Relaxed structures: Pnma PrScO3(100) on P-4m2 Si3Ge(112) [diamond structure (110)]

1 cell of PrScO3(100) on 1 of Si3Ge(112), with [001] along [1-10]; the film is strained by −2.5% and −3.5% in the plane and +2.7% along its normal. The learned potential PET-MAD placed the film on the substrate, for up to three pairs of terminations. DFT then relaxed up to 6 Å on each side of the interface, with the rest of the substrate held and the rest of the film rigid, and the same atoms of each slab alone.

The interface (12 Ge, 4 H, 42 O, 14 Pr, 14 Sc and 36 Si atoms), relaxed in r2SCAN+rVV10:
122
Lattice="5.4703 0 0 0 7.7543 0 0 0 57.6" pbc="T T F"
H 3.58 1.839 6.846
H 0.528 3.796 6.831
H 3.625 5.804 6.815
H 0.485 7.722 6.858
Si 1.407 3.798 8.039
Si 2.723 1.865 8.072
Ge 2.717 5.775 8.056
Si 1.353 7.719 8.075
Si 4.115 1.853 9.959
Ge 0.006 3.818 9.967
Si 4.096 5.774 9.994
Si 5.467 7.686 9.987
Ge 2.735 1.874 11.911
Si 1.366 3.836 11.934
Si 2.737 5.747 11.915
Si 1.374 7.663 11.891
Si 0 3.805 13.848
Si 4.103 5.724 13.828
Ge 0 7.682 13.848
Si 4.103 1.885 13.867
Si 2.735 1.875 15.786
Si 1.368 3.794 15.767
Ge 2.735 5.752 15.786
Si 1.368 7.71 15.805
Si 4.103 1.865 17.705
Ge 0 3.823 17.725
Si 4.103 5.781 17.744
Si 0 7.7 17.725
Si 1.368 7.69 19.644
Ge 2.735 1.893 19.663
Si 1.368 3.851 19.682
Si 2.735 5.77 19.663
Si 4.103 1.922 21.621
Si 0 3.841 21.602
Si 4.103 5.76 21.583
Ge 0 7.718 21.602
Si 2.735 1.911 23.54
Si 1.368 3.831 23.521
Ge 2.735 5.789 23.54
Si 1.368 7.746 23.559
Si 4.098 1.902 25.469
Ge 0.019 3.843 25.486
Si 4.103 5.789 25.507
Si 5.45 7.724 25.47
Ge 2.718 1.895 27.43
Si 2.713 5.795 27.42
Si 1.349 7.7 27.37
Si 1.335 3.867 27.488
Si 4.19 1.793 29.309
Si 4.146 5.89 29.294
Si 5.46 3.859 29.436
Ge 0.289 7.698 29.489
O 3.328 1.683 30.806
O 3.311 5.988 30.806
Pr 2.314 3.833 31.541
Sc 5.009 1.852 32.106
Sc 5.013 5.814 32.087
O 4.492 3.835 32.334
Pr 2.271 7.709 32.274
O 5.403 7.71 32.502
O 1.304 2.286 33.022
O 1.3 5.379 33.024
O 3.93 1.622 33.825
O 3.927 6.048 33.817
Pr 4.997 3.838 34.635
O 1.753 7.711 34.684
Sc 2.237 1.898 34.94
Sc 2.237 5.77 34.936
O 2.752 3.834 35.189
Pr 4.92 7.709 35.237
O 0.564 2.274 36.103
O 0.563 5.397 36.103
O 3.296 1.52 36.724
O 3.292 6.147 36.726
Pr 2.163 3.834 37.525
O 0.069 7.711 37.668
Sc 4.978 1.896 37.899
Sc 4.977 5.772 37.898
O 4.414 3.834 38.13
Pr 2.32 7.711 38.272
O 1.188 2.272 39.073
O 1.189 5.396 39.073
O 3.922 1.52 39.705
O 3.926 6.146 39.707
Pr 5.054 3.834 40.507
O 1.678 7.711 40.649
Sc 2.24 1.895 40.88
Sc 2.242 5.773 40.879
O 2.803 3.834 41.111
Pr 4.898 7.711 41.254
O 0.558 2.27 42.054
O 0.559 5.397 42.054
O 3.296 1.52 42.686
O 3.292 6.147 42.688
Pr 2.163 3.834 43.487
O 0.069 7.711 43.63
Sc 4.978 1.896 43.861
Sc 4.977 5.772 43.861
O 4.414 3.834 44.092
Pr 2.32 7.711 44.234
O 1.188 2.272 45.035
O 1.189 5.396 45.035
O 3.922 1.52 45.667
O 3.926 6.146 45.669
Pr 5.047 3.835 46.467
O 1.702 7.712 46.669
Sc 2.263 1.904 46.861
Sc 2.264 5.767 46.86
O 2.79 3.835 47.08
Pr 4.871 7.713 47.236
O 0.559 2.251 48.011
O 0.563 5.413 48.013
O 3.369 1.515 48.617
O 3.368 6.154 48.62
Pr 2.268 3.839 49.579
Sc 5.128 1.989 49.777
Sc 5.128 5.683 49.778
O 5.26 7.714 49.883
O 4.466 3.836 50.214
Pr 2.23 7.715 50.153
O 1.426 2.022 50.743
O 1.426 5.651 50.743

The strained slab of Pnma PrScO3(100) alone (42 O, 14 Pr and 14 Sc atoms), relaxed in r2SCAN+rVV10:
70
Lattice="5.4703 0 0 0 7.7543 0 0 0 33.6" pbc="T T F"
O 3.035 1.743 6.965
O 3.035 5.91 6.965
O 0.01 7.704 7.487
Pr 2.245 3.827 7.585
Sc 4.789 1.78 7.907
O 4.632 3.827 7.874
Sc 4.789 5.874 7.907
Pr 2.182 7.704 8.178
O 1.075 2.28 9.085
O 1.075 5.375 9.085
O 3.884 1.501 9.68
O 3.884 6.153 9.68
Pr 5.06 3.827 10.423
O 1.632 7.704 10.617
Sc 2.182 1.887 10.832
Sc 2.181 5.767 10.832
O 2.768 3.827 11.002
Pr 4.853 7.704 11.243
O 0.535 2.302 12.03
O 0.534 5.352 12.029
O 3.266 1.513 12.638
O 3.263 6.14 12.64
Pr 2.134 3.827 13.44
O 0.039 7.704 13.583
Sc 4.948 1.889 13.813
Sc 4.947 5.765 13.813
O 4.385 3.827 14.044
Pr 2.29 7.704 14.187
O 1.159 2.265 14.987
O 1.16 5.389 14.988
O 3.892 1.513 15.619
O 3.897 6.139 15.621
Pr 5.025 3.827 16.421
O 1.649 7.704 16.563
Sc 2.211 1.888 16.794
Sc 2.212 5.766 16.794
O 2.774 3.827 17.026
Pr 4.868 7.704 17.168
O 0.529 2.263 17.968
O 0.53 5.39 17.969
O 3.266 1.513 18.6
O 3.263 6.14 18.602
Pr 2.134 3.827 19.402
O 0.039 7.704 19.545
Sc 4.948 1.889 19.776
Sc 4.947 5.765 19.775
O 4.385 3.827 20.006
Pr 2.29 7.704 20.149
O 1.159 2.265 20.949
O 1.16 5.389 20.95
O 3.892 1.513 21.582
O 3.897 6.139 21.584
Pr 5.018 3.828 22.381
O 1.672 7.705 22.584
Sc 2.234 1.897 22.776
Sc 2.234 5.76 22.775
O 2.76 3.828 22.994
Pr 4.842 7.706 23.151
O 0.53 2.244 23.926
O 0.533 5.406 23.928
O 3.34 1.508 24.532
O 3.339 6.147 24.535
Pr 2.239 3.832 25.493
Sc 5.099 1.982 25.692
Sc 5.099 5.676 25.693
O 5.23 7.707 25.798
O 4.436 3.829 26.128
Pr 2.201 7.708 26.068
O 1.396 2.015 26.658
O 1.396 5.644 26.658
